Relaxed point defects in SeO2 (Pmc21)

Each is one defect in a periodic cell, named by the atoms that it adds and removes. Nearby atoms may have rearranged, and its site needn't be the most stable one. Unless it was free, the lattice is the bulk crystal's, which may come from another functional.

N in place of one O atom (NO47Se24, atomic moments summing to 0.7 μB), loosely relaxed in r2SCAN+rVV10:
72
Lattice="-5.0816 -4.4872 -7.329 5.0816 -4.4872 -7.329 0 -8.9745 7.329" pbc="T T T"
Se -0.001 -9.581 -11.049
O -1.27 -8.318 -10.73
N 1.264 -8.234 -10.682
O -0.032 -14.653 -9.526
O 0.031 -10.202 -9.514
Se 2.516 -10.112 -8.266
Se -2.499 -5.612 -8.296
Se 2.589 -5.609 -8.267
O -2.504 -7.215 -7.981
O 2.611 -7.208 -7.93
Se 0.052 -17.352 -7.366
Se 0.002 -12.874 -7.384
Se -0.026 -8.392 -7.384
O -1.29 -14.095 -7.056
O 1.255 -14.142 -7.086
O -1.279 -9.664 -7.088
O -3.783 -5.164 -7.097
O 1.295 -5.164 -7.083
O -1.249 -5.13 -7.074
O 1.275 -9.598 -7.048
O 3.836 -5.101 -7.048
O 0.021 -12.244 -5.87
O -0.045 -7.763 -5.868
O 0.079 -16.739 -5.839
Se -2.527 -3.329 -4.668
Se -2.573 -12.314 -4.617
Se 2.513 -12.311 -4.615
Se -2.577 -7.821 -4.605
Se 2.508 -7.829 -4.606
Se 2.537 -3.348 -4.603
O -2.589 -10.712 -4.283
O 2.501 -10.711 -4.276
O -2.579 -6.218 -4.272
O 2.5 -6.231 -4.278
Se -0.025 -14.023 -3.72
Se -0.038 -9.544 -3.714
Se -0.011 -5.054 -3.713
O -1.278 -12.752 -3.43
O 1.274 -12.814 -3.389
O -3.838 -8.306 -3.401
O -1.304 -8.291 -3.406
O 1.243 -8.312 -3.4
O 3.779 -8.3 -3.402
O -1.302 -3.84 -3.402
O 1.261 -3.796 -3.405
O -0.05 -14.645 -2.202
O -0.042 -10.165 -2.196
O -0.008 -5.677 -2.195
Se 2.52 -5.633 -0.955
Se -2.536 -10.101 -0.948
Se 2.544 -10.108 -0.944
O -2.526 -11.704 -0.616
O 2.555 -11.708 -0.614
O -2.581 -7.225 -0.607
O 2.5 -7.234 -0.618
Se 0.037 -12.873 -0.054
Se 0.008 -8.387 -0.054
Se -0.018 -3.906 -0.056
O 1.255 -9.657 0.243
O -1.276 -5.172 0.25
O -1.291 -9.602 0.269
O 1.275 -5.126 0.26
O 0.051 -12.252 1.464
O 0.025 -7.76 1.462
O -0.022 -3.282 1.462
O -2.512 -10.687 2.98
O 2.563 -10.719 3.052
Se -0.032 -9.547 3.605
Se -0.033 -5.058 3.612
O -1.279 -8.272 3.898
O 1.268 -8.33 3.935
O -0.054 -10.164 5.125

N in place of one O atom (NO47Se24, charge +2, atomic moments summing to 0.7 μB), loosely relaxed in r2SCAN+rVV10:
72
Lattice="-5.0816 -4.4872 -7.329 5.0816 -4.4872 -7.329 0 -8.9745 7.329" pbc="T T T"
N 0.913 -8.149 -11.867
Se -0.061 -9.78 -11.115
O -1.316 -8.521 -10.65
O 0.359 -10.062 -9.564
O -0.145 -14.584 -9.457
Se -2.242 -5.701 -8.372
Se 2.427 -5.721 -8.322
O -2.283 -7.268 -7.954
O 2.463 -7.301 -7.941
Se 0.004 -8.508 -7.377
Se 0.069 -12.966 -7.288
O -3.773 -5.212 -7.294
O 3.883 -5.182 -7.219
O -1.231 -9.824 -7.117
O 1.298 -14.225 -7.03
O -1.264 -14.127 -6.964
O 1.287 -9.723 -7.024
O 1.331 -5.156 -7.039
O -1.214 -5.075 -7.039
O -0.047 -7.858 -5.869
O 0.088 -12.356 -5.732
O 0.209 -16.66 -5.475
Se -2.234 -3.129 -4.863
Se -2.423 -12.237 -4.618
Se 2.333 -12.2 -4.648
Se -2.702 -7.798 -4.64
Se 2.378 -7.807 -4.588
Se 2.563 -3.364 -4.481
O -2.83 -6.183 -4.415
O -2.439 -10.651 -4.276
O 2.351 -6.194 -4.334
O 2.264 -10.632 -4.237
O -2.414 -15.242 -4.065
Se -0.016 -14.034 -3.678
Se -0.161 -9.411 -3.673
Se -0.014 -5.072 -3.674
O -1.453 -3.919 -3.468
O -3.76 -12.703 -3.41
O -3.887 -8.33 -3.352
O 3.696 -8.195 -3.376
O -1.38 -8.091 -3.438
O 1.172 -3.75 -3.364
O 1.303 -12.861 -3.321
O -1.245 -12.775 -3.34
O 1.162 -8.241 -3.329
O -0.005 -14.687 -2.141
O -0.217 -10.022 -2.139
O -0.059 -5.644 -2.144
Se -2.473 -10.1 -0.948
Se 2.657 -10.149 -0.949
Se -2.521 -5.717 -0.885
Se 2.484 -5.729 -0.889
O 2.684 -11.759 -0.694
O -2.432 -11.71 -0.71
O -2.532 -7.313 -0.534
O 2.413 -7.319 -0.498
Se 0.101 -12.835 -0.033
Se 0.09 -8.528 0.007
Se -0.041 -3.973 0.014
O 1.283 -9.825 0.23
O -1.261 -9.648 0.345
O 1.303 -5.129 0.339
O -1.259 -5.24 0.35
O 0.136 -12.221 1.483
O -0.038 -3.302 1.514
O 0.16 -7.958 1.593
O -2.374 -10.595 3.11
Se -0.03 -9.215 3.419
Se -0.143 -4.981 3.671
O -1.253 -8.056 3.813
O -0.073 -9.872 5.151
Se 0.054 -8.787 6.612
